Relaxed structures: Zn0.25Cd0.75Se/MgSe0.75Te0.25 on InP(001)

Each layer is strained to the substrate's lattice, and an alloy is one quasirandom cell.

A superlattice of the two layers (Cd17Mg24Se42Te6Zn7), relaxed in r2SCAN:
96
Lattice="8.3226 0 0 0 8.3226 0 0 0 37.2647" pbc="T T T"
Zn 0.077 0.02 0.72
Cd 0.053 4.17 0.658
Cd 4.087 0.07 0.813
Cd 4.094 4.073 0.769
Se 6.375 0.006 2.129
Se 6.264 4.158 2.226
Se 1.95 0.01 2.365
Se 2.043 4.152 2.429
Zn 2.045 2.066 3.767
Cd 6.28 2.051 3.777
Zn 2.052 6.256 3.761
Cd 6.254 6.274 3.782
Se 4.05 2.07 5.198
Se 4.033 6.247 5.234
Se 0.116 2.08 5.268
Se 0.117 6.239 5.274
Cd 0.062 0.006 6.879
Cd 4.096 0.016 6.853
Cd 4.087 4.139 6.859
Cd 0.051 4.151 6.888
Se 6.233 4.164 8.422
Se 6.237 8.32 8.397
Se 2.085 0.101 8.562
Se 2.067 4.042 8.586
Zn 2.058 2.054 10.043
Cd 6.274 2.066 10.041
Cd 2.064 6.245 10.039
Cd 6.285 6.256 10.039
Se 4.046 2.084 11.478
Se 0.124 1.973 11.586
Se 4.167 6.229 11.596
Se 0.023 6.348 11.703
Zn 0.078 0.028 13.136
Cd 4.106 0.03 13.136
Cd 0.072 4.128 13.138
Cd 4.067 4.122 13.154
Se 6.361 0.032 14.508
Se 6.234 4.148 14.634
Se 1.983 0.008 14.727
Se 2.068 4.162 14.882
Zn 2.056 2.035 16.168
Cd 6.239 2.051 16.198
Zn 2.053 6.297 16.174
Cd 6.257 6.288 16.152
Se 4.029 2.027 17.649
Se 4.047 6.301 17.632
Se 0.112 2.045 17.659
Se 0.105 6.286 17.676
Mg 0.128 4.152 19.079
Mg 4.016 4.169 19.059
Mg 0.023 0.021 19.214
Mg 4.126 8.32 19.228
Se 2.063 0.025 20.748
Se 6.249 0.033 20.71
Se 2.072 4.137 20.718
Te 6.235 4.134 20.675
Mg 1.977 6.235 22.172
Mg 2.075 2.087 22.274
Mg 6.353 6.344 22.283
Mg 6.237 1.985 22.397
Se 4.11 2.071 23.849
Se 0.043 2.07 23.851
Te 4.123 6.249 23.855
Se 0.047 6.252 23.852
Mg 0.119 0 25.377
Mg 0.105 4.16 25.363
Mg 4.046 0.111 25.485
Mg 4.054 4.048 25.474
Se 2.054 0.013 27.058
Te 6.269 0.009 27.064
Se 2.052 4.147 27.056
Te 6.269 4.153 27.063
Mg 2.073 2.071 28.583
Mg 2.088 6.25 28.565
Mg 6.241 2.083 28.833
Mg 6.238 6.24 28.822
Se 0.072 2.061 30.186
Se 4.086 2.065 30.213
Se 0.077 6.264 30.191
Se 4.088 6.257 30.212
Mg 0.131 4.151 31.637
Mg 0.024 0.015 31.72
Mg 4.042 4.161 31.699
Mg 4.138 0 31.759
Se 6.265 0.033 33.23
Se 2.059 0.024 33.258
Se 2.053 4.133 33.306
Te 6.283 4.138 33.292
Mg 1.945 6.262 34.723
Mg 2.061 2.053 34.834
Mg 6.398 6.384 34.847
Mg 6.273 1.947 34.957
Se 4.126 2.054 36.335
Te 4.129 6.252 36.337
Se 0.054 1.959 36.448
Se 0.06 6.385 36.456
